Relaxed structures: P63/mcm Hf5Si3(10-11) on I-42d AgGaTe2(101)

2 cells of Hf5Si3(10-11) on 3 of AgGaTe2(101), with [1-210] along [11-1]; the film is strained by −0.8% and −4.8% in the plane and +2.0% along its normal. The learned potential PET-MAD placed the film on the substrate, for up to three pairs of terminations. DFT then relaxed up to 6 Å on each side of the interface, with the rest of the substrate held and the rest of the film rigid, and the same atoms of each slab alone.

The interface (24 Ag, 24 Ga, 60 Hf, 36 Si and 48 Te atoms), relaxed in r2SCAN+rVV10:
192
Lattice="-3.1598 6.8112 0 -15.799 -6.8112 0 0 0 48" pbc="T T F"
Te -14.139 -5.548 6.752
Te -10.979 1.263 6.752
Te -4.66 1.263 6.752
Te -14.206 -1.323 7.692
Te -7.886 -1.323 7.692
Te -4.727 5.488 7.692
Ga -13.032 -3.6 7.962
Ga -9.872 3.211 7.962
Ga -3.552 3.211 7.962
Ga -15.827 -6.21 8.62
Ga -12.667 0.601 8.62
Ga -6.348 0.601 8.62
Te -10.935 -4.075 9.383
Te -7.775 2.736 9.383
Te -1.456 2.736 9.383
Ag -15.658 -1.855 9.999
Ag -9.338 -1.854 9.999
Ag -6.178 4.957 9.999
Te -17.527 0.058 10.759
Te -11.207 0.058 10.759
Te -4.888 0.058 10.759
Ag -12.67 -4.686 11.463
Ag -9.51 2.125 11.463
Ag -3.191 2.126 11.463
Te -14.219 -2.536 12.278
Te -7.9 -2.535 12.278
Te -4.74 4.276 12.278
Ga -12.639 -0.518 12.878
Ga -6.32 -0.518 12.878
Ga -3.16 6.293 12.878
Te -14.107 1.551 13.578
Te -7.788 1.551 13.578
Te -1.468 1.551 13.578
Ga -15.799 -3.191 14.278
Ga -9.479 -3.191 14.278
Ga -6.32 3.62 14.278
Te -17.379 -1.173 14.879
Te -11.059 -1.174 14.879
Te -4.74 -1.173 14.879
Ag -15.799 0.948 15.678
Ag -9.479 0.948 15.678
Ag -3.16 0.948 15.678
Te -14.331 -3.794 16.377
Te -11.171 3.017 16.377
Te -4.852 3.017 16.377
Ag -12.639 -1.725 17.077
Ag -6.32 -1.725 17.077
Ag -3.16 5.086 17.077
Te -14.219 0.396 17.876
Te -7.899 0.396 17.876
Te -1.58 0.396 17.876
Ga -15.799 -4.398 18.477
Ga -12.639 2.414 18.477
Ga -6.32 2.414 18.477
Te -17.267 -2.328 19.177
Te -10.947 -2.328 19.177
Te -7.788 4.483 19.177
Ga -15.799 -0.259 19.877
Ga -9.479 -0.259 19.877
Ga -3.16 -0.259 19.877
Te -14.219 -5.053 20.477
Te -11.059 1.758 20.477
Te -4.74 1.758 20.477
Ag -12.639 -2.932 21.276
Ag -9.479 3.88 21.276
Ag -3.16 3.879 21.276
Te -14.331 -0.863 21.976
Te -8.011 -0.863 21.976
Te -4.852 5.949 21.976
Ag -15.799 -5.604 22.676
Ag -12.639 1.207 22.676
Ag -6.32 1.207 22.676
Te -10.927 -3.401 23.291
Te -7.764 3.448 23.361
Te -1.615 3.311 23.503
Ga -15.845 -1.46 24.047
Ga -3.185 -1.26 24.128
Ga -9.425 -1.414 24.153
Te -17.376 0.529 24.772
Te -4.797 0.601 24.945
Ga -12.737 -4.116 25.032
Te -10.963 0.595 24.954
Ga -9.351 2.661 25.262
Ga -3.265 2.699 25.473
Te -13.95 -1.902 25.827
Te -7.8 -2.23 26.128
Te -4.786 4.846 26.255
Te -11.186 -4.465 27.065
Te -7.627 1.841 27.157
Te -1.079 1.929 27.422
Ag -17.092 0.711 27.511
Ag -11.463 1.596 27.742
Ag -5.892 -1.173 27.963
Ag -3.746 2.297 28.02
Ag -15.821 -1.988 28.119
Hf -12.949 -2.769 28.632
Hf -6.5 4.046 28.623
Hf -4.103 6.209 28.936
Ag -8.143 -2.744 29.058
Hf -10.451 -0.65 29.09
Si -3.725 -0.234 29.16
Si -13.109 -0.243 29.296
Hf -15.204 1.322 29.706
Hf -9.01 2.166 29.684
Hf -15.235 -4.644 29.77
Si -17.372 -0.427 29.768
Hf -5.783 1.362 29.768
Si -7.941 -0.325 29.853
Si -4.299 3.644 30.13
Si -10.683 -3.225 30.175
Hf -11.984 1.732 30.74
Hf -2.519 1.745 30.713
Hf -15.18 -1.691 30.835
Hf -5.756 -1.662 30.767
Si -7.154 3.261 31.246
Si -13.365 -3.564 31.282
Hf -5.648 5.556 31.366
Hf -11.923 -1.285 31.49
Si -9.862 0.41 31.664
Si -0.41 0.409 31.671
Hf -2.514 4.71 31.813
Hf -8.856 -2.097 31.891
Hf -16.682 0.705 32.134
Si -13.975 0.312 32.165
Si -4.524 0.318 32.156
Hf -7.208 0.74 32.172
Hf -4.925 2.8 32.813
Hf -15.869 -4.08 32.904
Hf -11.227 -4.039 32.899
Hf -9.556 2.742 32.89
Si -16.283 -1.585 33.538
Si -6.792 -1.574 33.538
Hf -13.545 -1.977 33.601
Hf -7.221 4.84 33.573
Hf -11.972 0.797 33.927
Hf -2.486 0.806 33.875
Si -10.861 -1.71 34.015
Si -4.539 5.114 33.967
Hf -18.306 0.048 34.293
Hf -8.83 0.049 34.293
Si -13.616 -4.516 34.429
Si -7.296 2.295 34.429
Hf -15.072 0.403 35.017
Hf -5.592 0.403 35.017
Hf -8.809 -2.997 35.075
Hf -2.489 3.814 35.075
Si -16.581 -4.888 35.656
Si -10.262 1.924 35.656
Hf -15.075 -2.65 35.775
Hf -8.756 4.161 35.775
Si -13.029 -0.915 36.108
Si -3.55 -0.915 36.108
Hf -11.897 -3.405 36.158
Hf -5.577 3.406 36.158
Hf -10.333 -0.63 36.484
Hf -4.014 6.181 36.484
Si -17.088 -1.019 36.56
Si -7.609 -1.019 36.56
Hf -14.317 -5.341 37.185
Hf -12.672 1.424 37.239
Hf -3.193 1.424 37.239
Hf -7.998 1.47 37.185
Hf -16.678 -3.321 37.913
Si -9.896 -2.912 37.925
Hf -10.359 3.49 37.913
Si -3.576 3.9 37.925
Si -13.972 -2.995 38.321
Hf -15.064 -0.499 38.292
Hf -5.584 -0.499 38.292
Si -7.652 3.816 38.321
Hf -11.924 -1.299 38.62
Hf -5.604 5.512 38.62
Si -10.438 0.968 38.75
Si -0.959 0.968 38.75
Hf -18.145 -0.905 39.348
Hf -8.666 -0.906 39.348
Hf -11.932 -4.357 39.356
Hf -5.612 2.454 39.356
Si -13.261 0.587 40.024
Si -3.781 0.587 40.024
Hf -14.976 -4.718 40.328
Si -16.046 -2.244 40.342
Si -6.567 -2.244 40.342
Hf -8.656 2.093 40.328
Hf -11.843 2.846 40.306
Hf -2.364 2.846 40.306
Si -10.788 -2.416 40.87
Hf -13.453 -2.027 40.902
Si -4.468 4.396 40.87
Hf -7.133 4.784 40.902
Hf -10.903 0.145 41.301
Hf -1.424 0.145 41.301

The strained slab of P63/mcm Hf5Si3(10-11) alone (60 Hf and 36 Si atoms), relaxed in r2SCAN+rVV10:
96
Lattice="-3.1598 6.8112 0 -15.799 -6.8112 0 0 0 25.6" pbc="T T F"
Hf -12.988 -2.749 6.551
Hf -6.669 4.061 6.552
Hf -10.406 -0.618 6.944
Si -13.073 -0.181 6.902
Si -3.592 -0.18 6.901
Hf -4.086 6.193 6.944
Si -17.308 -0.347 7.426
Si -7.828 -0.347 7.425
Hf -15.235 -4.699 7.538
Hf -15.157 1.337 7.55
Hf -8.915 2.112 7.538
Hf -5.677 1.336 7.551
Si -10.642 -3.193 7.851
Si -4.322 3.619 7.851
Hf -15.213 -1.681 8.475
Hf -5.732 -1.681 8.474
Hf -11.979 1.751 8.494
Hf -2.5 1.751 8.495
Si -13.435 -3.564 9.098
Si -7.116 3.247 9.099
Hf -11.978 -1.277 9.205
Hf -5.659 5.534 9.205
Hf -8.83 -2.094 9.547
Si -9.902 0.405 9.483
Si -0.423 0.405 9.483
Hf -2.51 4.718 9.546
Si -14 0.315 9.92
Si -4.521 0.316 9.921
Hf -16.699 0.704 9.909
Hf -7.219 0.703 9.909
Hf -11.218 -4.025 10.624
Hf -4.899 2.786 10.624
Hf -15.894 -4.072 10.657
Hf -9.574 2.739 10.657
Si -16.281 -1.581 11.289
Si -6.802 -1.581 11.289
Hf -13.555 -1.962 11.354
Hf -7.236 4.849 11.354
Si -10.858 -1.702 11.743
Hf -11.986 0.789 11.691
Hf -2.506 0.788 11.692
Si -4.539 5.11 11.743
Hf -18.304 0.048 12.053
Hf -8.825 0.048 12.053
Si -13.62 -4.517 12.187
Si -7.3 2.294 12.187
Hf -8.813 -2.998 12.833
Hf -15.076 0.402 12.775
Hf -5.596 0.402 12.775
Hf -2.493 3.813 12.833
Si -16.585 -4.889 13.414
Si -10.266 1.923 13.414
Hf -15.08 -2.651 13.533
Hf -8.76 4.16 13.533
Hf -11.901 -3.406 13.916
Si -13.034 -0.917 13.866
Si -3.554 -0.917 13.866
Hf -5.582 3.405 13.916
Hf -10.338 -0.631 14.242
Hf -4.018 6.18 14.242
Si -17.093 -1.02 14.319
Si -7.613 -1.02 14.319
Hf -14.321 -5.342 14.943
Hf -8.002 1.469 14.943
Hf -12.676 1.423 14.997
Hf -3.197 1.423 14.997
Hf -16.683 -3.322 15.671
Si -9.9 -2.913 15.683
Hf -10.363 3.489 15.671
Si -3.58 3.898 15.683
Si -13.976 -2.996 16.079
Hf -15.068 -0.5 16.05
Hf -5.588 -0.5 16.05
Si -7.656 3.815 16.079
Hf -11.928 -1.301 16.378
Hf -5.608 5.511 16.378
Si -10.442 0.967 16.508
Si -0.963 0.967 16.508
Hf -11.936 -4.358 17.114
Hf -18.15 -0.907 17.106
Hf -8.67 -0.907 17.106
Hf -5.616 2.453 17.114
Si -13.265 0.586 17.782
Si -3.786 0.586 17.782
Hf -14.98 -4.719 18.085
Si -16.05 -2.245 18.1
Si -6.571 -2.245 18.1
Hf -8.66 2.092 18.085
Hf -11.848 2.845 18.064
Hf -2.368 2.845 18.064
Si -10.792 -2.417 18.628
Si -4.472 4.395 18.628
Hf -13.457 -2.028 18.66
Hf -7.137 4.783 18.66
Hf -10.908 0.144 19.059
Hf -1.428 0.144 19.059

The interface (24 Ag, 24 Ga, 60 Hf, 36 Si and 48 Te atoms), relaxed in r2SCAN+rVV10:
192
Lattice="-3.1598 6.8112 0 -15.799 -6.8112 0 0 0 48" pbc="T T F"
Te -11.688 -2.787 6.707
Te -8.528 4.024 6.707
Te -2.209 4.024 6.707
Ag -15.964 -4.25 7.431
Ag -12.804 2.561 7.431
Ag -6.484 2.561 7.431
Ag -16.153 -1.406 8.136
Ag -9.834 -1.406 8.136
Ag -3.514 -1.406 8.136
Te -14.064 -5.615 8.618
Te -10.905 1.196 8.618
Te -4.585 1.196 8.618
Ga -12.554 -3.451 9.067
Ga -9.394 3.36 9.067
Ga -3.075 3.361 9.067
Te -14.069 -1.418 9.882
Te -7.75 -1.418 9.882
Te -4.59 5.393 9.882
Ga -15.785 -6.113 10.56
Ga -12.625 0.698 10.56
Ga -6.306 0.698 10.56
Te -11.052 -4.105 11.148
Te -7.892 2.707 11.148
Te -1.572 2.707 11.148
Ag -15.799 -1.984 11.965
Ag -9.479 -1.984 11.965
Ag -6.32 4.827 11.965
Te -17.491 0.085 12.665
Te -11.171 0.085 12.665
Te -4.852 0.085 12.665
Ag -12.639 -4.657 13.365
Ag -9.479 2.155 13.365
Ag -3.16 2.155 13.365
Te -14.219 -2.536 14.164
Te -7.9 -2.535 14.164
Te -4.74 4.276 14.164
Ga -12.639 -0.518 14.764
Ga -6.32 -0.518 14.764
Ga -3.16 6.293 14.764
Te -14.107 1.551 15.464
Te -7.788 1.551 15.464
Te -1.468 1.551 15.464
Ga -15.799 -3.191 16.164
Ga -9.479 -3.191 16.164
Ga -6.32 3.62 16.164
Te -17.379 -1.173 16.765
Te -11.059 -1.174 16.765
Te -4.74 -1.173 16.765
Ag -15.799 0.948 17.563
Ag -9.479 0.948 17.563
Ag -3.16 0.948 17.563
Te -14.331 -3.794 18.263
Te -11.171 3.017 18.263
Te -4.852 3.017 18.263
Ag -12.639 -1.725 18.963
Ag -6.32 -1.725 18.963
Ag -3.16 5.086 18.963
Te -14.219 0.396 19.762
Te -7.899 0.396 19.762
Te -1.58 0.396 19.762
Ga -15.799 -4.398 20.363
Ga -12.639 2.414 20.363
Ga -6.32 2.414 20.363
Te -17.267 -2.328 21.062
Te -10.947 -2.328 21.062
Te -7.788 4.483 21.062
Ga -15.799 -0.259 21.762
Ga -9.479 -0.259 21.762
Ga -3.16 -0.259 21.762
Te -14.219 -5.053 22.363
Te -11.059 1.758 22.363
Te -4.74 1.758 22.363
Ag -12.656 -2.956 23.061
Ag -9.57 3.994 23.164
Ag -3.116 3.923 23.28
Te -14.179 -0.727 23.701
Te -8.282 -0.924 23.998
Te -5.125 5.772 24.027
Ag -13.207 1.835 24.133
Ag -15.755 -6.107 24.339
Ag -6.527 1.133 24.363
Te -17.025 -3.774 25.25
Te -7.829 3.434 25.294
Ga -15.863 -1.503 25.508
Te -11.563 -3.272 25.567
Ga -10.007 -1.241 26.165
Te -11.343 1.222 26.435
Ga -3.397 -1.401 26.495
Te -17.093 0.542 26.551
Te -5.164 0.633 26.836
Te -3.615 4.254 27.083
Ga -9.223 2.605 27.277
Te -14.363 -1.702 27.682
Te -7.567 -1.971 27.977
Ga -1.101 2.362 27.991
Ga -11.469 -4.349 28.09
Hf -9.567 -0.033 28.669
Hf -3.104 6.647 28.662
Si -11.52 -1.901 28.774
Hf -12.769 0.558 28.849
Hf -3.151 0.566 28.771
Si -5.513 4.84 28.812
Si -14.292 -4.717 29.217
Si -7.855 2.014 29.181
Hf -15.756 0.171 29.379
Hf -6.229 0.119 29.615
Hf -3.237 3.514 29.805
Hf -9.534 -3.218 29.892
Hf -15.703 -2.819 30.116
Hf -9.298 3.91 30.297
Si -10.961 1.713 30.403
Si -1.441 1.688 30.535
Si -4.172 -1.13 30.775
Hf -12.56 -3.646 30.897
Si -17.639 -1.185 30.878
Si -13.759 -1.151 30.926
Hf -6.249 3.12 30.92
Hf -10.984 -0.83 31.144
Hf -4.572 5.934 31.112
Si -8.238 -1.21 31.2
Hf -14.933 -5.555 31.833
Hf -8.653 1.268 31.803
Hf -3.86 1.223 31.92
Hf -13.352 1.225 31.963
Hf -17.306 -3.346 32.548
Si -10.553 -3.082 32.597
Hf -10.953 3.345 32.59
Si -4.236 3.719 32.593
Si -14.601 -3.163 32.909
Hf -15.766 -0.679 32.924
Hf -6.224 -0.701 32.909
Si -8.27 3.602 32.978
Hf -12.544 -1.445 33.346
Si -1.519 0.841 33.321
Hf -6.225 5.386 33.315
Si -11.034 0.798 33.406
Hf -9.308 -1.084 34.027
Hf -12.579 -4.502 34.093
Hf -6.239 2.308 34.099
Hf -3.028 5.74 34.08
Si -14.001 0.423 34.666
Si -4.521 0.423 34.666
Hf -12.495 2.66 34.786
Hf -3.016 2.66 34.786
Si -16.767 -2.41 35.126
Si -7.288 -2.41 35.126
Hf -15.643 -4.896 35.158
Hf -9.323 1.916 35.158
Hf -14.075 -2.122 35.501
Hf -7.756 4.69 35.501
Si -11.354 -2.527 35.579
Si -5.035 4.284 35.579
Hf -11.756 -0.023 36.195
Hf -2.276 -0.023 36.195
Hf -16.385 -0.085 36.26
Hf -6.906 -0.085 36.26
Si -13.62 -4.412 36.876
Hf -14.095 1.978 36.907
Hf -4.615 1.978 36.907
Si -7.3 2.4 36.876
Hf -9.305 -2.001 37.211
Hf -2.985 4.81 37.211
Si -11.404 2.335 37.379
Si -1.925 2.335 37.379
Hf -15.614 -2.831 37.739
Hf -9.295 3.98 37.739
Si -14.161 -0.537 37.784
Si -4.682 -0.537 37.784
Hf -15.637 -5.854 38.311
Hf -12.402 -2.411 38.323
Hf -9.318 0.957 38.311
Hf -6.082 4.4 38.323
Si -17.067 -0.915 38.952
Si -7.587 -0.915 38.952
Si -10.276 -3.756 39.294
Hf -15.612 1.373 39.272
Hf -6.133 1.373 39.272
Si -3.956 3.055 39.294
Hf -12.36 0.61 39.386
Hf -2.881 0.61 39.386
Si -14.631 -4.063 40.162
Hf -17.251 -3.268 40.177
Hf -7.772 -3.268 40.177
Si -8.312 2.748 40.162
Hf -10.154 -1.328 40.27
Hf -3.834 5.483 40.27
Hf -14.701 -1.346 40.353
Hf -5.222 -1.346 40.353
Si -10.27 1.151 41.012
Si -0.79 1.151 41.012
Hf -17.311 0.124 41.327
Hf -7.831 0.124 41.327

The strained slab of P63/mcm Hf5Si3(10-11) alone (60 Hf and 36 Si atoms), relaxed in r2SCAN+rVV10:
96
Lattice="-3.1598 6.8112 0 -15.799 -6.8112 0 0 0 25.92" pbc="T T F"
Si -11.381 -1.825 6.564
Si -5.061 4.986 6.563
Hf -18.85 -0.025 6.889
Hf -9.37 -0.026 6.889
Hf -12.793 0.334 6.906
Hf -3.313 0.334 6.906
Si -14.224 -4.655 7.017
Si -7.905 2.155 7.017
Hf -9.584 -3.178 7.885
Hf -15.791 0.348 7.949
Hf -6.312 0.349 7.95
Hf -3.264 3.634 7.885
Hf -15.745 -2.78 8.102
Hf -9.426 4.032 8.102
Si -10.955 1.763 8.222
Si -1.476 1.763 8.222
Hf -12.559 -3.439 8.706
Hf -6.24 3.373 8.706
Si -13.819 -1.109 8.948
Si -4.34 -1.109 8.948
Si -17.739 -1.167 9.127
Si -8.26 -1.167 9.127
Hf -11.008 -0.759 9.134
Hf -4.688 6.052 9.134
Hf -15.012 -5.477 9.765
Hf -8.692 1.334 9.766
Hf -13.33 1.262 9.911
Hf -3.85 1.262 9.911
Hf -17.283 -3.439 10.521
Si -10.568 -3.058 10.508
Hf -10.963 3.372 10.522
Si -4.248 3.753 10.508
Si -14.577 -3.106 10.817
Si -8.257 3.705 10.816
Hf -15.781 -0.687 10.96
Hf -6.301 -0.687 10.961
Hf -12.539 -1.409 11.34
Hf -6.219 5.402 11.34
Si -11.034 0.835 11.376
Si -1.555 0.835 11.376
Hf -12.599 -4.492 12.002
Hf -9.347 -1.081 11.998
Hf -6.279 2.319 12.002
Hf -3.027 5.731 11.998
Si -14.021 0.437 12.632
Si -4.541 0.437 12.632
Hf -12.515 2.674 12.751
Hf -3.036 2.674 12.751
Hf -15.663 -4.882 13.124
Si -16.787 -2.396 13.092
Si -7.308 -2.396 13.092
Hf -9.343 1.93 13.124
Si -11.374 -2.513 13.545
Hf -14.095 -2.107 13.467
Si -5.055 4.298 13.545
Hf -7.776 4.704 13.467
Hf -16.405 -0.071 14.225
Hf -6.926 -0.071 14.225
Hf -11.776 -0.009 14.16
Hf -2.296 -0.009 14.16
Si -13.64 -4.398 14.842
Si -7.32 2.414 14.842
Hf -14.115 1.992 14.873
Hf -4.636 1.992 14.873
Hf -9.325 -1.987 15.177
Hf -3.005 4.824 15.177
Si -11.424 2.349 15.345
Si -1.945 2.349 15.345
Hf -15.635 -2.817 15.705
Si -14.181 -0.523 15.75
Si -4.702 -0.523 15.75
Hf -9.315 3.994 15.705
Hf -15.657 -5.84 16.277
Hf -12.421 -2.397 16.289
Hf -9.338 0.971 16.277
Hf -6.102 4.414 16.289
Si -17.087 -0.901 16.917
Si -7.607 -0.901 16.917
Hf -15.632 1.387 17.237
Hf -6.153 1.387 17.237
Si -10.296 -3.742 17.259
Si -3.976 3.069 17.259
Hf -12.38 0.624 17.352
Hf -2.901 0.624 17.352
Si -14.651 -4.049 18.127
Hf -17.271 -3.254 18.142
Hf -7.792 -3.254 18.142
Si -8.332 2.762 18.127
Hf -10.174 -1.314 18.235
Hf -3.854 5.497 18.235
Hf -14.721 -1.332 18.319
Hf -5.242 -1.332 18.319
Si -10.29 1.165 18.978
Si -0.81 1.165 18.978
Hf -17.331 0.138 19.292
Hf -7.851 0.138 19.292

The interface (24 Ag, 24 Ga, 60 Hf, 36 Si and 48 Te atoms), relaxed in r2SCAN+rVV10:
192
Lattice="-3.1598 6.8112 0 -15.799 -6.8112 0 0 0 48" pbc="T T F"
Te -11.688 -2.787 6.812
Te -8.528 4.024 6.812
Te -2.209 4.024 6.812
Ag -15.964 -4.25 7.536
Ag -12.804 2.561 7.536
Ag -6.484 2.561 7.536
Ag -16.153 -1.406 8.242
Ag -9.834 -1.406 8.242
Ag -3.514 -1.406 8.242
Te -14.064 -5.615 8.723
Te -10.905 1.196 8.723
Te -4.585 1.196 8.723
Ga -12.554 -3.451 9.173
Ga -9.394 3.36 9.173
Ga -3.075 3.361 9.173
Te -14.069 -1.418 9.988
Te -7.75 -1.418 9.988
Te -4.59 5.393 9.988
Ga -15.785 -6.113 10.665
Ga -12.625 0.698 10.665
Ga -6.306 0.698 10.665
Te -11.052 -4.105 11.254
Te -7.892 2.707 11.254
Te -1.572 2.707 11.254
Ag -15.799 -1.984 12.07
Ag -9.479 -1.984 12.07
Ag -6.32 4.827 12.07
Te -17.491 0.085 12.77
Te -11.171 0.085 12.77
Te -4.852 0.085 12.77
Ag -12.639 -4.657 13.47
Ag -9.479 2.155 13.47
Ag -3.16 2.155 13.47
Te -14.219 -2.536 14.269
Te -7.9 -2.535 14.269
Te -4.74 4.276 14.269
Ga -12.639 -0.518 14.87
Ga -6.32 -0.518 14.87
Ga -3.16 6.293 14.87
Te -14.107 1.551 15.569
Te -7.788 1.551 15.569
Te -1.468 1.551 15.569
Ga -15.799 -3.191 16.269
Ga -9.479 -3.191 16.269
Ga -6.32 3.62 16.269
Te -17.379 -1.173 16.87
Te -11.059 -1.174 16.87
Te -4.74 -1.173 16.87
Ag -15.799 0.948 17.669
Ag -9.479 0.948 17.669
Ag -3.16 0.948 17.669
Te -14.331 -3.794 18.369
Te -11.171 3.017 18.369
Te -4.852 3.017 18.369
Ag -12.639 -1.725 19.069
Ag -6.32 -1.725 19.069
Ag -3.16 5.086 19.069
Te -14.219 0.396 19.867
Te -7.899 0.396 19.867
Te -1.58 0.396 19.867
Ga -15.799 -4.398 20.468
Ga -12.639 2.414 20.468
Ga -6.32 2.414 20.468
Te -17.267 -2.328 21.168
Te -10.947 -2.328 21.168
Te -7.788 4.483 21.168
Ga -15.799 -0.259 21.868
Ga -9.479 -0.259 21.868
Ga -3.16 -0.259 21.868
Te -14.219 -5.053 22.468
Te -11.059 1.758 22.468
Te -4.74 1.758 22.468
Ag -12.549 -3.044 23.258
Ag -3.223 3.972 23.288
Ag -9.382 3.859 23.353
Te -14.181 -0.856 23.751
Te -8.173 -0.97 24.009
Te -5.024 5.922 24.13
Ag -6.82 1.419 24.328
Ag -16.074 -5.51 24.521
Ag -12.837 1.41 24.545
Te -17.343 -3.267 25.546
Te -11.332 -3.548 25.652
Ga -15.83 -1.199 25.709
Te -7.998 3.48 25.806
Ga -9.687 -1.557 26.293
Te -14.016 -5.94 26.448
Ga -3.314 -1.178 26.542
Te -4.213 1.423 26.487
Te -11.137 0.739 26.819
Te -7.099 -0.406 27.28
Ga -10.3 3.326 27.395
Te -13.865 -1.331 27.452
Ga -2.101 2.688 27.993
Hf -12.703 -3.932 28.257
Ga -9.501 -3.099 28.321
Hf -6.25 2.025 28.408
Te -4.215 5.531 28.514
Si -15.285 -3.964 28.804
Hf -9.283 0.287 28.943
Si -8.633 2.844 29.142
Hf -17.834 0.426 29.172
Hf -3.531 0.456 29.311
Hf -12.915 0.642 29.379
Si -6.925 4.494 29.713
Hf -15.529 -1.615 29.833
Hf -6.262 -1.433 29.78
Si -12.738 -1.895 30.245
Si -15.533 0.997 30.429
Hf -4.569 3.368 30.503
Hf -10.82 -3.591 30.609
Si -18.058 -1.833 30.611
Si -8.766 -1.752 30.574
Hf -1.302 2.479 30.556
Hf -10.823 2.579 30.565
Si -5.848 0.999 30.887
Hf -14.094 -3.921 31.354
Hf -1.247 -0.451 31.547
Hf -10.806 -0.392 31.607
Hf -7.758 2.762 31.665
Si -3.189 1.323 31.982
Hf -4.531 -0.987 32.107
Hf -14.149 -0.718 32.158
Si -12.586 1.447 32.156
Si -6.643 -2.569 32.546
Si -16.141 -2.544 32.488
Hf -7.696 -0.106 32.629
Hf -17.186 -0.029 32.589
Si -12.161 -2.453 32.808
Hf -3.041 3.88 32.901
Hf -9.394 -2.836 32.952
Si -5.696 4.322 32.971
Hf -5.313 1.84 33.611
Hf -16.467 -4.894 33.693
Hf -11.718 -4.9 33.664
Hf -10.173 1.929 33.725
Si -9.761 -0.568 34.3
Si -3.45 6.21 34.255
Hf -12.507 -0.189 34.367
Hf -3.028 -0.189 34.367
Hf -14.073 -2.962 34.71
Si -15.2 -0.478 34.74
Si -5.721 -0.478 34.74
Hf -7.754 3.849 34.71
Hf -17.245 -2.218 35.083
Hf -7.766 -2.218 35.083
Si -12.434 2.356 35.2
Si -2.954 2.356 35.2
Hf -14.081 -5.975 35.846
Hf -10.978 -2.563 35.788
Hf -7.761 0.837 35.846
Hf -4.658 4.248 35.788
Si -15.765 -4.066 36.419
Si -9.446 2.745 36.419
Hf -10.94 0.495 36.483
Hf -1.46 0.495 36.483
Hf -14.192 1.232 36.855
Hf -4.713 1.232 36.855
Si -12.994 -1.199 36.981
Si -3.515 -1.199 36.981
Hf -15.684 -1.531 37.318
Hf -6.205 -1.531 37.318
Si -8.962 -1.139 37.32
Si -2.642 5.672 37.32
Hf -8.553 -3.63 37.915
Hf -2.233 3.181 37.915
Hf -13.396 -3.575 38.007
Hf -7.077 3.236 38.007
Hf -15.701 -5.639 38.674
Si -16.124 0.739 38.702
Si -6.645 0.739 38.702
Hf -9.382 1.172 38.674
Si -12.203 0.805 38.871
Si -2.723 0.804 38.871
Hf -10.971 -1.558 39.093
Hf -4.652 5.253 39.093
Si -15.619 -3.131 39.626
Si -9.3 3.68 39.626
Hf -11.015 -4.488 39.829
Hf -14.162 -0.79 39.755
Hf -4.682 -0.79 39.755
Hf -4.695 2.323 39.829
Hf -17.451 -1.295 39.975
Hf -7.972 -1.295 39.975
Si -12.685 -2.742 40.749
Si -6.365 4.069 40.749
Hf -14.046 -4.999 40.935
Hf -7.726 1.812 40.935
Hf -11.172 2.282 40.91
Hf -1.692 2.282 40.91
Si -9.79 0.082 41.204
Si -0.311 0.082 41.204

The strained slab of P63/mcm Hf5Si3(10-11) alone (60 Hf and 36 Si atoms), relaxed in r2SCAN+rVV10:
96
Lattice="-3.1598 6.8112 0 -15.799 -6.8112 0 0 0 25.92" pbc="T T F"
Hf -12.786 -4.7 6.622
Hf -6.466 2.111 6.622
Si -15.225 -3.706 6.965
Si -8.905 3.106 6.965
Hf -13.334 0.612 7.635
Hf -3.854 0.612 7.635
Hf -15.082 -6.173 7.726
Hf -8.762 0.639 7.726
Si -13.272 -2.093 7.776
Si -6.953 4.718 7.775
Hf -15.895 -1.359 7.857
Hf -6.416 -1.359 7.857
Si -8.947 -1.809 8.6
Hf -11.008 2.588 8.559
Hf -1.528 2.588 8.559
Si -2.627 5.003 8.6
Hf -11.097 -3.482 8.695
Hf -4.778 3.329 8.695
Si -15.7 1.036 8.997
Si -6.221 1.037 8.997
Hf -14.253 -3.902 9.643
Hf -11.042 -0.461 9.599
Hf -1.562 -0.461 9.599
Hf -7.933 2.91 9.643
Hf -14.233 -0.88 10.225
Hf -4.753 -0.88 10.225
Si -12.797 1.41 10.169
Si -3.318 1.41 10.169
Si -16.346 -2.54 10.576
Si -6.866 -2.54 10.576
Hf -17.396 -0.08 10.743
Hf -7.917 -0.08 10.743
Hf -9.551 -2.887 11.02
Hf -3.231 3.924 11.02
Si -12.232 -2.461 11.08
Si -5.912 4.35 11.08
Hf -11.861 -4.95 11.71
Hf -5.542 1.861 11.71
Hf -16.673 -4.886 11.756
Hf -10.354 1.925 11.756
Si -9.992 -0.587 12.351
Si -3.673 6.224 12.351
Hf -12.708 -0.174 12.458
Hf -3.229 -0.174 12.458
Hf -14.274 -2.947 12.801
Si -15.401 -0.463 12.831
Si -5.922 -0.463 12.831
Hf -7.955 3.864 12.801
Hf -17.446 -2.203 13.173
Hf -7.966 -2.203 13.173
Si -12.635 2.371 13.29
Si -3.155 2.371 13.29
Hf -14.282 -5.96 13.937
Hf -11.178 -2.549 13.878
Hf -7.962 0.852 13.937
Hf -4.859 4.263 13.878
Si -15.966 -4.051 14.51
Si -9.646 2.76 14.51
Hf -11.141 0.51 14.574
Hf -1.661 0.51 14.574
Hf -14.393 1.247 14.945
Hf -4.914 1.247 14.945
Si -13.195 -1.184 15.072
Si -3.715 -1.184 15.072
Hf -15.885 -1.516 15.408
Hf -6.406 -1.516 15.408
Si -9.162 -1.124 15.411
Si -2.843 5.687 15.411
Hf -8.754 -3.615 16.006
Hf -2.434 3.196 16.006
Hf -13.597 -3.56 16.098
Hf -7.278 3.251 16.098
Hf -15.902 -5.624 16.765
Si -16.325 0.754 16.792
Si -6.845 0.754 16.792
Hf -9.582 1.187 16.765
Si -12.403 0.819 16.962
Si -2.924 0.82 16.962
Hf -11.172 -1.543 17.183
Hf -4.852 5.268 17.183
Si -15.82 -3.116 17.717
Si -9.5 3.695 17.717
Hf -14.362 -0.775 17.846
Hf -4.883 -0.775 17.846
Hf -11.215 -4.473 17.92
Hf -4.896 2.338 17.92
Hf -17.652 -1.28 18.065
Hf -8.172 -1.28 18.065
Si -12.886 -2.727 18.839
Si -6.566 4.084 18.839
Hf -14.247 -4.984 19.026
Hf -7.927 1.827 19.026
Hf -11.373 2.297 19.001
Hf -1.893 2.297 19.001
Si -9.991 0.097 19.294
Si -0.511 0.097 19.294
